Relaxed structures: In0.3125Ga0.6875As/In0.4375Ga0.5625As0.75Sb0.25 on In0.375Al0.625As(001)

Each layer is strained to the substrate's lattice, and an alloy is one quasirandom cell.

Bulk In0.4375Ga0.5625As0.75Sb0.25, strained in its (001) plane (12 As, 9 Ga, 7 In and 4 Sb atoms), relaxed in r2SCAN+rVV10:
32
Lattice="8.235 0 0 0 8.235 0 0 0 12.1629" pbc="T T T"
In 8.108 4.04 0.786
In 4.243 4.064 0.822
Ga 4.145 0.04 0.886
Ga 8.196 0.048 0.861
As 2.049 8.207 2.227
As 6.174 0.041 2.332
Sb 2.039 4.191 2.425
As 6.196 4.079 2.541
Ga 6.238 6.232 3.765
Ga 1.977 6.348 3.819
Ga 6.171 2.004 3.876
In 2.087 1.933 3.964
As 8.213 6.311 5.237
As 8.116 1.95 5.343
Sb 4.121 6.21 5.32
As 4.254 2.036 5.43
Ga 4.166 4.051 6.846
In 8.207 4.145 6.76
Ga 8.18 8.231 6.774
Ga 4.166 0.071 6.861
As 2.037 0.06 8.111
As 2.144 4.036 8.234
As 6.192 8.187 8.233
As 6.109 4.166 8.358
In 2.078 6.207 9.658
Ga 6.16 6.234 9.673
In 2.061 1.995 9.892
In 6.17 1.994 9.877
Sb 8.138 6.265 11.34
Sb 4.217 6.283 11.371
As 4.127 1.934 11.508
As 8.22 1.931 11.476

A superlattice of the two layers (42 As, 29 Ga, 19 In and 6 Sb atoms), relaxed in r2SCAN:
96
Lattice="8.235 0 0 0 8.235 0 0 0 35.5182" pbc="T T T"
In 0.022 4.177 0.672
Ga 4.109 4.104 0.775
In 8.226 8.195 0.766
In 4.132 0.056 0.871
As 6.114 4.226 2.187
As 2.129 4.111 2.273
As 2.033 0.021 2.401
As 6.209 8.143 2.372
Ga 2.054 2.09 3.745
In 6.192 2.113 3.728
Ga 6.163 6.138 3.712
Ga 2.073 6.159 3.705
As 4.129 6.168 5.095
As 8.223 6.152 5.081
As 0.093 2.077 5.219
As 4.034 2.066 5.194
Ga 4.116 4.147 6.507
Ga 0.001 4.156 6.523
Ga -0.001 8.193 6.521
Ga 4.118 8.203 6.507
As 2.064 4.217 7.839
As 6.157 0 7.928
As 6.17 4.119 7.895
As 2.074 8.132 7.873
In 2.078 2.081 9.316
Ga 6.154 2.085 9.318
Ga 2.077 6.148 9.296
Ga 6.157 6.153 9.303
As 0.015 6.153 10.62
As 8.138 2.077 10.737
As 4.1 6.071 10.707
As 4.209 2.174 10.827
In 0.025 8.195 12.221
In 4.096 8.201 12.211
In 0.005 4.156 12.297
Ga 4.119 4.165 12.285
As 6.173 8.122 13.725
As 2.156 4.116 13.825
As 6.079 4.233 13.766
As 2.067 8.232 13.838
Ga 2.093 2.037 15.224
In 6.142 2.023 15.175
Ga 2.076 6.19 15.222
Ga 6.159 6.221 15.196
As 0.076 1.954 16.622
As 4.142 6.27 16.599
As 8.21 6.256 16.568
As 4.039 1.952 16.712
In 4.2 4.147 18.111
In 8.152 4.11 18.051
Ga 0 8.216 18.088
Ga 4.114 8.187 18.134
As 6.182 0.004 19.536
As 2.047 8.155 19.502
Sb 2.031 4.201 19.741
As 6.202 4.093 19.762
Ga 6.239 6.228 21.007
Ga 6.17 1.992 21.073
Ga 1.966 6.344 21.128
In 2.086 1.904 21.205
As 8.192 6.304 22.506
As 8.105 1.939 22.565
Sb 4.133 6.204 22.576
As 4.264 2.028 22.653
In 8.199 4.126 24
Ga 8.173 8.234 24.014
Ga 4.172 0.072 24.096
Ga 4.168 4.038 24.086
As 2.038 0.057 25.337
As 2.142 4.027 25.469
As 6.191 8.19 25.468
As 6.106 4.161 25.6
In 2.078 6.206 26.888
Ga 6.161 6.238 26.902
In 2.061 1.984 27.122
In 6.167 1.988 27.108
Sb 4.221 6.301 28.597
Sb 8.135 6.277 28.57
As 4.129 1.923 28.73
As 8.216 1.915 28.697
In 8.098 4.033 30.144
In 4.254 4.063 30.175
Ga 4.152 0.048 30.292
Ga 8.19 0.053 30.269
As 2.051 8.225 31.623
Sb 2.043 4.186 31.748
As 6.172 0.06 31.759
As 6.193 4.082 31.9
Ga 6.232 6.214 33.144
Ga 1.979 6.326 33.15
In 2.093 1.972 33.339
Ga 6.166 2.052 33.294
As 0 6.239 34.563
As 8.137 2.027 34.734
Sb 4.093 6.161 34.668
As 4.232 2.129 34.838
